Relaxed structures from a DFT study of interstitial O in amorphous In-Ga-Zn oxide (In:Ga:Zn = 2:1:1)

They can include metastable forms and reference structures, such as a clean host or a free molecule. Learned potentials proposed many of the starting structures, and made any amorphous part.

A periodic cell (Ga18In36O100Zn18, charge -2), relaxed in HSE06:
172
Lattice="12.9428 0 0 0 12.9428 0 0 0 12.9428" pbc="T T T"
O 4.465 3.116 0.017
O 9.026 4.118 0.208
O 6.95 8.937 0.166
O 8.705 11.7 0.157
O 2.493 12.528 0.422
In 12.268 9.373 0.618
O 10.103 1.064 0.675
Zn 5.421 10.126 0.682
In 3.767 1.237 0.848
In 1.493 6.225 0.848
O 9.906 8.75 0.778
Zn 6.974 7.184 0.873
Zn 8.409 9.977 0.999
O 12.316 2.804 1.103
In 4.958 4.907 1.088
O 3.613 9.522 1.236
O 11.231 11.284 1.263
O 6.026 11.79 1.397
Ga 1.116 2.971 1.663
Zn 2.54 11.183 1.786
Ga 8.67 4.617 1.95
O 12.326 7.81 2.025
Zn 9.349 12.392 1.975
In 7.114 2.081 2.058
O 10.704 5.268 2.097
O 5.437 6.867 2.054
O 0.776 10.352 2.148
O 6.698 4.238 2.245
O 8.255 6.453 2.245
In 10.781 2.084 2.328
O 0.959 4.712 2.265
In 10.239 7.331 2.311
O 5.113 1.752 2.415
O 2.385 1.993 2.549
O 3.651 4.705 2.677
Ga 12.299 11.578 2.721
O 8.944 2.979 2.795
O 2.255 7.081 2.75
O 8.359 10.627 2.899
O 7.783 0.319 2.97
In 4.118 8.214 2.972
O 0.233 0.166 3.126
Ga 6.691 11.614 3.092
In 0.917 8.63 3.242
Zn 12.104 4.657 3.375
O 5.424 9.853 3.421
O 3.037 12.154 3.385
O 10.488 0.296 3.468
Ga 2.084 5.361 3.618
Ga 1.944 0.611 3.737
In 6.461 5.896 3.669
O 11.999 2.832 3.834
In 4.271 3.11 3.779
O 11.542 10.445 3.937
O 10.105 7.787 4.349
O 0.202 5.791 4.569
O 2.798 9.243 4.56
In 9.544 10.075 4.588
In 8.807 0.821 4.749
O 5.051 7.2 4.678
O 5.944 12.136 4.711
In 4.099 11.023 4.8
In 12.118 1.016 4.893
Zn 6.154 8.805 4.928
O 5.511 4.464 5.007
O 2.675 4.435 5.059
O 0.237 8.622 5.113
O 7.945 5.59 5.153
Zn 11.732 7.321 5.218
O 1.31 1.382 5.32
O 4.079 1.812 5.32
O 7.29 2.232 5.268
Zn 5.797 0.966 5.479
O 7.905 9.123 5.551
Zn 8.711 7.308 5.742
Ga 12.423 10.3 5.695
O 8.734 11.865 5.737
O 10.361 1.512 5.93
Ga 7.128 3.994 5.858
O 12.576 12.12 5.882
In 4.188 5.817 6.182
Ga 2.077 8.669 6.241
O 5.348 9.954 6.334
O 3.039 11.973 6.333
In 2.501 2.787 6.45
Ga 0.685 5.68 6.386
O 2.211 6.8 6.356
O 10.78 9.839 6.399
Zn 1.279 12.693 6.695
In 7.129 10.917 6.894
O 12.157 6.704 6.998
O 0.802 9.786 7.139
Zn 10.208 11.52 7.102
O 0.925 4.175 7.403
O 5.99 12.818 7.414
O 3.719 4.303 7.549
O 5.402 7.008 7.476
O 7.064 4.364 7.637
Ga 4.091 12.748 7.616
Ga 9.972 1.57 7.691
O 8.829 7.542 7.717
Ga 4.99 8.805 7.795
O 3.182 8.955 7.789
O 3.285 1.435 7.956
Zn 12.611 8.328 7.986
O 0.675 0.806 8.143
O 8.193 1.671 8.106
O 10.383 3.21 8.328
O 8.728 10.762 8.302
O 10.584 12.903 8.339
In 7.207 6.339 8.356
Zn 2.195 4.814 8.773
Zn 10.469 6.568 8.828
Ga 9.174 9.065 8.821
O 6.357 9.435 8.802
Ga 6.851 0.749 8.895
Zn 4.5 3.182 8.886
Zn 8.438 3.578 8.867
O 3.846 11.548 8.946
In 2.066 10.29 8.986
O 10.95 8.578 9.05
Ga 1.894 1.482 9.356
O 8.948 5.473 9.437
In 11.876 3.837 9.498
O 0.335 11.368 9.495
In 12.201 0.211 9.635
O 5.528 1.752 9.606
O 0.795 8.544 9.649
O 12.074 5.825 9.658
O 2.584 3.119 9.806
Zn 9.236 12.162 9.875
O 0.082 2.245 10.064
O 6.654 6.826 10.29
O 7.434 12.701 10.318
O 2.3 5.815 10.381
In 12.198 9.868 10.432
O 4.876 4.288 10.568
O 8.651 8.829 10.634
O 2.309 0.344 10.74
O 10.208 0.805 10.842
O 7.81 3.321 10.781
O 10.565 11.062 10.79
In 0.482 6.861 10.895
In 6.492 9.048 10.861
In 4.147 12.155 10.879
In 4.768 6.257 11.101
O 2.632 10.679 11.125
O 4.498 8.248 11.257
In 8.019 5.367 11.369
In 5.926 2.553 11.509
O 11.075 3.462 11.497
In 2.902 3.996 11.632
O 5.645 10.846 11.701
O 11.686 8.291 11.767
O 12.694 0.184 11.858
Ga 9.854 8.202 11.886
Ga 1.353 12.071 11.882
In 9.249 2.259 12.016
O 5.001 0.603 12.145
In 12.735 2.227 12.107
O 9.609 6.435 12.194
In 2.908 9.029 12.248
O 0.271 10.573 12.218
In 10.748 12.33 12.427
In 6.888 12.495 12.449
O 0.057 5.47 12.485
O 6.343 5.724 12.636
O 1.29 7.937 12.687
O 7.341 1.654 12.938
O 1.732 2.752 12.857
In 11.024 5.018 12.889
O 3.343 5.712 12.868
